Relaxed surfaces of SiP2O7 (P21/c)

Miller indices refer to the conventional cell with roughly a = 4.3 Å, b = 7.2 Å, c = 6.4 Å, beta = 103.7°. A slab's termination, or an adsorbate's site, needn't be the most stable one. Unless it was free, the lattice is the bulk crystal's, which may come from another functional.

A (010) slab (28 O, 8 P and 4 Si atoms), relaxed in r2SCAN+rVV10:
40
Lattice="4.3 0 0 -1.5067 6.0933 0 0 0 28.619" pbc="T T F"
O 2.498 2.518 6.761
O 1.037 0.709 7.883
P 2.089 1.852 7.973
O -0.54 4.619 8.849
O 3.212 1.291 8.909
O 1.286 2.873 8.999
Si 0.089 0.056 9.111
P 0.624 4.081 9.668
O 1.675 5.179 9.835
O 0.884 0.561 10.503
O 0.154 3.67 11.057
O 2.471 2.249 11.477
P 1.441 1.18 11.766
O 2.588 4.564 12.44
O 2.211 0.066 12.539
Si -0.7 3.123 12.496
O 0.293 1.665 12.624
P 1.455 5.032 13.337
O 0.412 3.955 13.557
O 2.712 2.548 13.983
O 1.959 5.595 14.636
O 1.165 0.908 15.062
P 2.209 1.986 15.282
O -0.46 4.711 15.995
Si 0.053 0.077 16.123
O 1.458 3.113 16.08
O 3.341 1.517 16.179
P 0.688 4.226 16.853
O 1.718 5.296 17.142
O 0.907 0.623 17.562
O 0.131 3.608 18.116
O 2.428 2.133 18.784
P 1.377 1.035 18.951
Si -0.664 3.102 19.508
O 0.533 5.92 19.619
O 2.459 4.338 19.71
O 0.213 1.572 19.77
P 1.335 4.899 20.646
O 0.284 3.756 20.736
O 1.745 5.564 21.858

A (111) slab (56 O, 16 P and 8 Si atoms), relaxed in r2SCAN+rVV10:
80
Lattice="8.3321 0 0 -2.9967 7.8655 0 0 0 26.2472" pbc="T T F"
O -0.415 2.623 6.475
O 2.263 3.805 7.449
O 4.631 7.406 7.689
P -0.434 2.658 7.911
O -1.05 7.062 8.38
O -0.241 4.194 8.506
O 0.802 1.682 8.562
O 4.463 3.256 8.597
P 3.07 4.031 8.631
O 6.659 2.184 8.699
O 5.363 0.063 8.795
P 3.75 7.126 8.81
O 3.35 5.586 8.899
Si 5.018 1.717 9.044
P 1.82 0.637 9.114
O 3.229 1.184 9.071
Si -0.81 5.587 9.098
O 6.055 5.189 9.729
O 2.399 3.649 10
O 4.321 7.358 10.239
O 0.147 5.977 10.378
O 1.389 0.294 10.548
O 5.219 1.894 10.697
P 5.725 4.952 11.219
O -0.543 1.681 11.317
O 4.393 4.317 11.393
Si 8.282 0.024 11.536
O 2.27 5.63 11.536
Si 2.661 3.909 11.649
P 0.938 6.319 11.643
O -1.474 3.967 11.672
O 1.158 7.855 11.666
P 4.419 1.52 11.938
O 3.066 2.203 11.933
O 5.891 6.256 11.965
O 0.943 3.527 12.055
P -0.422 2.902 12.199
O 3.912 7.576 12.617
O 0.132 5.993 12.871
O 0.93 0.582 13.046
O 5.183 1.747 13.201
O 2.985 4.201 13.376
O -0.796 2.618 13.63
P 3.539 7.292 14.049
O 2.174 6.668 14.192
O 3.047 0.126 14.314
P 1.694 0.809 14.309
O 5.558 3.939 14.282
O 1.959 2.34 14.581
P 2.178 3.876 14.604
O 4.59 6.227 14.575
Si 0.456 6.286 14.598
Si 6.164 2.305 14.711
O 0.846 4.564 14.711
O 6.656 0.648 14.93
O -1.276 5.877 14.854
P 5.723 5.243 15.028
O 0.894 0.435 15.55
O 4.724 2.035 15.699
O 2.97 4.218 15.87
O 7.128 2.836 16.009
O 0.717 6.546 16.247
O 5.394 5.005 16.518
P 4.293 1.692 17.134
Si 3.926 4.607 17.149
Si 1.095 0.612 17.203
O 2.884 1.145 17.176
O -0.233 4.609 17.348
P -0.634 3.069 17.438
O 7.786 0.145 17.548
O 0.75 2.266 17.453
P 0.046 6.163 17.616
O 5.311 0.647 17.685
O 3.357 6 17.741
O -1.346 6.938 17.65
O 4.167 3.132 17.867
P 3.551 7.537 18.336
O 6.817 2.789 18.558
O 0.853 6.389 18.798
O 3.532 7.571 19.773
